Relaxed surfaces of KCaAsTe3 (P21/c)

Miller indices refer to the conventional cell with roughly a = 9.8 Å, b = 8.8 Å, c = 9.5 Å, beta = 103.7°. A slab's termination, or an adsorbate's site, needn't be the most stable one. Unless it was free, the lattice is the bulk crystal's, which may come from another functional.

A (100) slab (8 As, 8 Ca, 8 K and 24 Te atoms), relaxed in r2SCAN+rVV10:
48
Lattice="8.6367 0 0 0 9.6855 0 0 0 32.9223" pbc="T T F"
K 0.257 1.819 7.956
K 4.061 6.661 7.956
Te 7.075 4.769 8.266
Te 5.88 9.611 8.266
Te 3.356 3.327 9.132
Te 0.962 8.17 9.132
As 3.705 0.737 9.426
As 0.613 5.58 9.426
Ca 6.084 3.708 11.049
Ca 6.871 8.55 11.049
Te 0.018 1.66 11.461
Te 4.301 6.503 11.461
Te 4.398 0.887 11.974
Te 8.557 5.729 11.974
Ca 2.478 3.656 12.264
Ca 1.84 8.499 12.264
As 8.003 1.709 14.039
As 4.952 6.552 14.039
Te 5.139 3.932 14.161
Te 7.816 8.775 14.161
Te 1.664 2.415 15.048
Te 2.655 7.258 15.048
K 4.84 0.34 15.589
K 8.115 5.183 15.589
K 3.796 4.511 17.333
K 0.522 9.354 17.333
Te 6.973 2.436 17.874
Te 5.982 7.279 17.874
Te 3.498 0.919 18.761
Te 0.821 5.762 18.761
As 0.634 3.143 18.883
As 3.684 7.985 18.883
Ca 6.158 1.195 20.659
Ca 6.797 6.038 20.659
Te 4.239 3.965 20.948
Te 0.079 8.807 20.948
Te 8.619 3.191 21.462
Te 4.336 8.034 21.462
Ca 2.552 1.144 21.873
Ca 1.766 5.986 21.873
As 4.931 4.114 23.496
As 8.024 8.957 23.496
Te 5.28 1.524 23.791
Te 7.675 6.367 23.791
Te 1.561 0.083 24.656
Te 2.757 4.925 24.656
K 8.38 3.033 24.966
K 4.575 7.875 24.966

A (111) slab (12 As, 12 Ca, 12 K and 36 Te atoms), relaxed in r2SCAN+rVV10 with the first 28 atoms held:
72
Lattice="12.9769 0 0 3.9441 12.4976 0 0 0 30.4093" pbc="T T F"
K 6.66 3.711 12.199
Te 10.198 3.984 12.709
Te 7.881 0.239 12.772
K 11.419 0.512 13.281
Ca 9.819 7.022 13.398
K 4.257 0.025 13.858
Te 6.596 6.919 14.025
Te 13.146 6.964 13.972
Te 5.303 10.529 14.014
Ca 3.302 7.955 14.151
As 3.481 3.981 14.359
Te 1.46 2.358 14.637
As 9.178 3.409 15.038
Te 10.679 9.725 14.968
Te 5.596 2.841 15.441
As 7.096 9.157 15.371
Te 14.815 10.207 15.772
As 12.793 8.585 16.05
Ca 12.972 4.611 16.258
Te 10.971 2.036 16.396
Te 3.128 5.601 16.438
Te 9.679 5.646 16.384
K 8.073 0.043 16.551
Ca 6.455 5.544 17.011
K 4.856 12.054 17.128
Te 8.394 12.327 17.637
Te 6.077 8.582 17.701
K 9.615 8.855 18.21
Te 2.686 7.983 7.818
K 4.494 4.924 8.363
Ca 15.749 10.91 8.858
Te 6.953 2.26 9.025
Te 5.98 10.904 9.041
Te 12.427 11.059 9.146
K 9.879 4.139 9.166
As 9.222 8.334 9.44
Te 7.354 6.554 9.645
Te 12.324 1.341 9.85
Ca 9.457 12.13 9.824
As 14.835 7.563 10.218
As 8.795 0.894 10.349
Te 11.364 7.107 10.349
Te 3.507 1.809 10.698
As 1.464 0.168 10.915
Ca 5.758 8.675 11.334
Te 3.703 6.124 11.487
K 13.762 4.08 11.65
Te 8.884 9.68 11.703
Te 15.441 9.742 11.652
Ca 12.228 9.676 12.098
Ca 4.047 2.89 18.312
Te 7.391 2.886 18.707
Te 13.81 2.824 18.757
K 15.489 8.486 18.76
Te 12.572 6.441 18.922
Ca 10.516 3.891 19.076
As 14.81 12.397 19.494
Te 12.768 10.756 19.712
Te 4.911 5.459 20.06
As 7.479 11.672 20.061
As 14.417 5.003 20.191
Ca 6.817 0.436 20.585
Te 3.951 11.224 20.56
Te 8.921 6.011 20.765
As 7.052 4.232 20.969
K 6.396 8.426 21.243
Te 3.848 1.507 21.263
Te 10.295 1.662 21.368
Te 9.321 10.306 21.384
Ca 0.526 1.656 21.551
K 11.781 7.642 22.046
Te 13.588 4.583 22.592

A (011) slab (8 As, 8 Ca, 8 K and 24 Te atoms), relaxed in r2SCAN+rVV10 with the first 22 atoms held:
48
Lattice="9.8566 0 0 2.3751 12.7577 0 0 0 28.2871" pbc="T T F"
Te 7.312 3.823 11.945
K 7.15 0.254 12.245
Te 3.51 0.866 12.304
As 1.034 1.837 12.284
Te 4.697 7.309 12.373
Te 11.214 9.627 12.473
Ca 4.343 10.561 12.723
Ca 4.326 3.993 12.897
Te 1.411 5.41 12.92
K 8.338 7.317 12.989
Te 7.258 10.466 14.137
Te 0.223 0.164 14.15
K 9.001 3.313 15.299
Te 6.071 5.219 15.368
Ca 3.155 6.636 15.391
Ca 3.139 0.068 15.564
Te 6.124 1.002 15.814
Te 2.784 3.321 15.914
As 6.447 8.793 16.004
Te 3.972 9.763 15.983
K 10.188 10.376 16.043
Te 10.026 6.807 16.342
Te 7.491 4.308 7.699
K 11.245 10.253 9.027
Te 8.366 12.11 8.984
Ca 3.146 0.567 9.318
Te 8.473 7.944 9.374
As 6.528 2.815 9.549
Te 3.979 3.755 9.596
Te 4.895 10.229 9.556
K 10.239 4.584 9.715
Ca 6.065 6.088 9.755
Te 9.954 1.058 9.965
As 7.407 10.134 10.389
As 2.223 7.42 11.396
As 5.259 3.21 16.891
As 9.931 0.496 17.898
Te 7.384 9.572 18.322
Ca 1.416 4.542 18.532
K 7.099 6.046 18.572
Te 2.586 0.401 18.731
Te 3.502 6.875 18.691
As 10.81 7.815 18.738
Te 8.865 2.686 18.913
Ca 4.336 10.062 18.969
K 6.093 0.376 19.26
Te 11.348 11.277 19.303
Te 9.847 6.322 20.588

A (110) slab (8 As, 8 Ca, 8 K and 24 Te atoms), relaxed in r2SCAN+rVV10 with the first 20 atoms held:
48
Lattice="9.6855 0 0 -2.4171 12.8804 0 0 0 28.7976" pbc="T T F"
Ca 1.236 11.869 12.138
Te 7.223 4.28 12.199
K -0.312 7.399 12.157
Ca 6.079 11.404 12.652
As 6.552 1.96 13.182
As 3.142 8.525 13.295
Te 5.76 8.234 13.357
Te 3.934 1.928 13.478
K 0.32 3.206 14.187
Te -0.807 10.399 14.25
Te 3.241 10.868 14.547
K 4.531 5.181 14.61
Te 0.917 6.46 15.32
Te 8.777 0.153 15.441
As -0.708 12.742 15.503
As 7.985 6.427 15.616
Ca 6.041 9.863 16.145
K 5.163 0.988 16.641
Te 7.314 4.108 16.599
Ca 1.198 9.398 16.66
Te 1.762 3.094 7.941
K 0.232 8.972 8.198
As 1.544 5.514 8.896
Te -1.06 5.887 8.934
Te 0.8 12.304 8.899
As -1.789 12.455 9.294
Ca 9.079 3.008 10.049
Te 7.217 10.065 10.07
K 5.132 6.927 10.2
Ca 3.549 2.221 10.367
Te 6.542 0.629 10.891
Te 2.508 9.313 10.897
Te 2.261 4.932 11.373
Te 0.894 0.754 11.664
Te 3.958 7.634 17.134
Te 2.59 3.455 17.425
Te 7.995 7.758 17.907
Te -0.073 11.955 17.9
Ca 1.302 6.166 18.431
K 9.405 1.46 18.598
Ca 5.458 5.379 18.749
Te 4.903 11.203 18.728
As 4.223 8.812 19.503
Te 5.911 2.5 19.863
As 3.307 2.874 19.901
Te 1.635 8.964 19.898
K 2.203 12.296 20.599
Te 3.089 5.293 20.857
